Relaxed crystal structures

Ti16Ni47 (C2/m), no spin, relaxed in r2SCAN:
{"group": "C2/m", "cell": {"a": 17.505, "b": 10.072, "c": 8.227, "beta": 90.18}, "sites": [["Ti", "4g", 0, 0.2505, 0], ["Ti", "4h", 0, 0.2568, 0.5], ["Ti", "4i", 0.083, 0, 0.7492], ["Ti", "4i", 0.2493, 0, 0.4999], ["Ti", "4i", 0.2497, 0, 0.9996], ["Ti", "4i", 0.4198, 0, 0.2594], ["Ti", "8j", 0.1669, 0.2498, 0.2484], ["Ni", "2a", 0, 0, 0], ["Ni", "2b", 0, 0.5, 0], ["Ni", "2c", 0, 0, 0.5], ["Ni", "4e", 0.25, 0.25, 0], ["Ni", "4f", 0.25, 0.25, 0.5], ["Ni", "4i", 0.1635, 0, 0.2497], ["Ni", "4i", 0.3367, 0, 0.75], ["Ni", "8j", 0.0429, 0.1215, 0.2506], ["Ni", "8j", 0.0431, 0.3794, 0.2496], ["Ni", "8j", 0.0855, 0.2516, 0.7482], ["Ni", "8j", 0.1245, 0.1258, 0.4994], ["Ni", "8j", 0.1247, 0.1254, 0.9993], ["Ni", "8j", 0.125, 0.3764, 0.9967], ["Ni", "8j", 0.1258, 0.3753, 0.498], ["Ni", "8j", 0.2065, 0.1295, 0.7497], ["Ni", "8j", 0.2065, 0.3716, 0.7491]]}

Ta16Ni47 (I4/mmm), no spin, relaxed in r2SCAN:
{"group": "I4/mmm", "cell": {"a": 10.143, "c": 14.858}, "sites": [["Ni", "2b", 0, 0, 0.5], ["Ni", "4c", 0, 0.5, 0], ["Ni", "8h", 0.2485, 0.2485, 0], ["Ta", "8i", 0.2427, 0, 0], ["Ta", "8j", 0.249, 0.5, 0], ["Ta", "4e", 0, 0, 0.2508], ["Ta", "8f", 0.25, 0.25, 0.25], ["Ta", "4d", 0, 0.5, 0.25], ["Ni", "16n", 0, 0.2505, 0.2514], ["Ni", "16m", 0.124, 0.124, 0.1261], ["Ni", "16m", 0.3745, 0.3745, 0.1243], ["Ni", "32o", 0.1242, 0.3742, 0.1244]]}

Ti16Ni31Pt16 (Pm), no spin, relaxed in r2SCAN:
{"group": "Pm", "cell": {"a": 10.554, "b": 8.487, "c": 9.018, "beta": 90.03}, "sites": [["Ti", "1a", 0.0034, 0, 0.3396], ["Ti", "1a", 0.4996, 0, 0.3346], ["Ti", "1a", 0.2475, 0, 0.8283], ["Ti", "1a", 0.7487, 0, 0.8345], ["Pt", "1a", -0.0014, 0, 0.8309], ["Pt", "1a", 0.4988, 0, 0.8313], ["Pt", "1a", 0.2467, 0, 0.3372], ["Pt", "1a", 0.7499, 0, 0.3309], ["Ni", "1a", 0.3766, 0, 0.5738], ["Ni", "1a", 0.6242, 0, 0.5739], ["Ni", "1a", 0.8708, 0, 0.5747], ["Ni", "1a", 0.1246, 0, 0.074], ["Ni", "1a", 0.3726, 0, 0.0729], ["Ni", "1a", 0.6247, 0, 0.0741], ["Ni", "1a", 0.8738, 0, 0.0753], ["Ti", "1b", 0, 0.5, 0.333], ["Ti", "1b", 0.5, 0.5, 0.3336], ["Ti", "1b", 0.2491, 0.5, 0.8318], ["Ti", "1b", 0.7489, 0.5, 0.8341], ["Pt", "1b", -0.0007, 0.5, 0.8286], ["Pt", "1b", 0.4984, 0.5, 0.83], ["Pt", "1b", 0.2508, 0.5, 0.3295], ["Pt", "1b", 0.7504, 0.5, 0.3309], ["Ni", "1b", 0.1233, 0.5, 0.5727], ["Ni", "1b", 0.3761, 0.5, 0.5713], ["Ni", "1b", 0.6246, 0.5, 0.5733], ["Ni", "1b", 0.8761, 0.5, 0.5734], ["Ni", "1b", 0.1246, 0.5, 0.0723], ["Ni", "1b", 0.3734, 0.5, 0.0724], ["Ni", "1b", 0.6245, 0.5, 0.0732], ["Ni", "1b", 0.8747, 0.5, 0.0728], ["Ti", "2c", 0.0022, 0.2462, 0.6544], ["Ti", "2c", 0.4996, 0.2497, 0.6551], ["Ti", "2c", 0.2489, 0.2489, 0.1565], ["Ti", "2c", 0.7493, 0.2502, 0.1555], ["Pt", "2c", -0.0006, 0.2493, 0.1589], ["Pt", "2c", 0.4987, 0.2498, 0.1586], ["Pt", "2c", 0.2475, 0.248, 0.6574], ["Pt", "2c", 0.7501, 0.2507, 0.6587], ["Ni", "2c", 0.1235, 0.2523, 0.4152], ["Ni", "2c", 0.3735, 0.2479, 0.4162], ["Ni", "2c", 0.6245, 0.2501, 0.4157], ["Ni", "2c", 0.8768, 0.2484, 0.4173], ["Ni", "2c", 0.1242, 0.2492, 0.9146], ["Ni", "2c", 0.3729, 0.2494, 0.9155], ["Ni", "2c", 0.6244, 0.2502, 0.9159], ["Ni", "2c", 0.8746, 0.2501, 0.9154]]}

Ni3Pt2Be4 (I4/mmm), relaxed in r2SCAN:
{"group": "I4/mmm", "cell": {"a": 2.688, "c": 25.211}, "sites": [["Ni", "2a", 0, 0, 0], ["Ni", "4e", 0, 0, 0.099], ["Be", "4e", 0, 0, 0.45], ["Be", "4e", 0, 0, 0.3495], ["Pt", "4e", 0, 0, 0.2054]]}

Ni15Pt16Be32 (I4mm), no spin, relaxed in r2SCAN:
{"group": "I4mm", "cell": {"a": 10.86, "c": 10.857}, "sites": [["Pt", "2a", 0, 0, 0.005], ["Ni", "2a", 0, 0, 0.5067], ["Pt", "2a", 0, 0, 0.7502], ["Ni", "4b", 0, 0.5, 0.004], ["Pt", "4b", 0, 0.5, 0.2538], ["Ni", "8c", 0.2505, 0.2505, 0.0038], ["Pt", "8c", 0.2473, 0.2473, 0.2538], ["Pt", "8d", 0.2525, 0, 0.0061], ["Ni", "8d", 0.2549, 0, 0.2543], ["Pt", "8d", 0.2469, 0, 0.5009], ["Ni", "8d", 0.2501, 0, 0.7534], ["Be", "8c", 0.1147, 0.1147, 0.1453], ["Be", "8c", 0.1116, 0.1116, 0.3656], ["Be", "8c", 0.1265, 0.1265, 0.6297], ["Be", "8c", 0.1283, 0.1283, 0.8759], ["Be", "16e", 0.1269, 0.3769, 0.1281], ["Be", "16e", 0.1254, 0.3757, 0.3794]]}

Fe4Ni3Pt2 (I4/mmm), relaxed in r2SCAN:
{"group": "I4/mmm", "cell": {"a": 2.636, "c": 32.074}, "sites": [["Ni", "2a", 0, 0, 0], ["Ni", "4e", 0, 0, 0.1041], ["Fe", "4e", 0, 0, 0.4478], ["Fe", "4e", 0, 0, 0.3431], ["Pt", "4e", 0, 0, 0.2159]]}

Ta2Ni2Pt (I4/mmm), relaxed in r2SCAN:
{"group": "I4/mmm", "cell": {"a": 3.246, "c": 13.778}, "sites": [["Pt", "2a", 0, 0, 0], ["Ta", "4e", 0, 0, 0.3846], ["Ni", "4e", 0, 0, 0.2026]]}

Ta3Ni4Pt2 (I4/mmm), relaxed in r2SCAN:
{"group": "I4/mmm", "cell": {"a": 3.236, "c": 24.248}, "sites": [["Ta", "2a", 0, 0, 0], ["Ta", "4e", 0, 0, 0.342], ["Ni", "4e", 0, 0, 0.1046], ["Ni", "4e", 0, 0, 0.447], ["Pt", "4e", 0, 0, 0.2146]]}

V2Ni2Pt (C2/m), relaxed in r2SCAN:
{"group": "C2/m", "cell": {"a": 8.294, "b": 3.665, "c": 5.907, "beta": 135.52}, "sites": [["Pt", "2a", 0, 0, 0], ["V", "4i", 0.4137, 0, 0.2133], ["Ni", "4i", 0.1959, 0, 0.598]]}

V2Ni2Pt (Immm), relaxed in r2SCAN:
{"group": "Immm", "cell": {"a": 2.619, "b": 3.646, "c": 13.071}, "sites": [["Pt", "2a", 0, 0, 0], ["V", "4i", 0, 0, 0.3871], ["Ni", "4i", 0, 0, 0.2039]]}
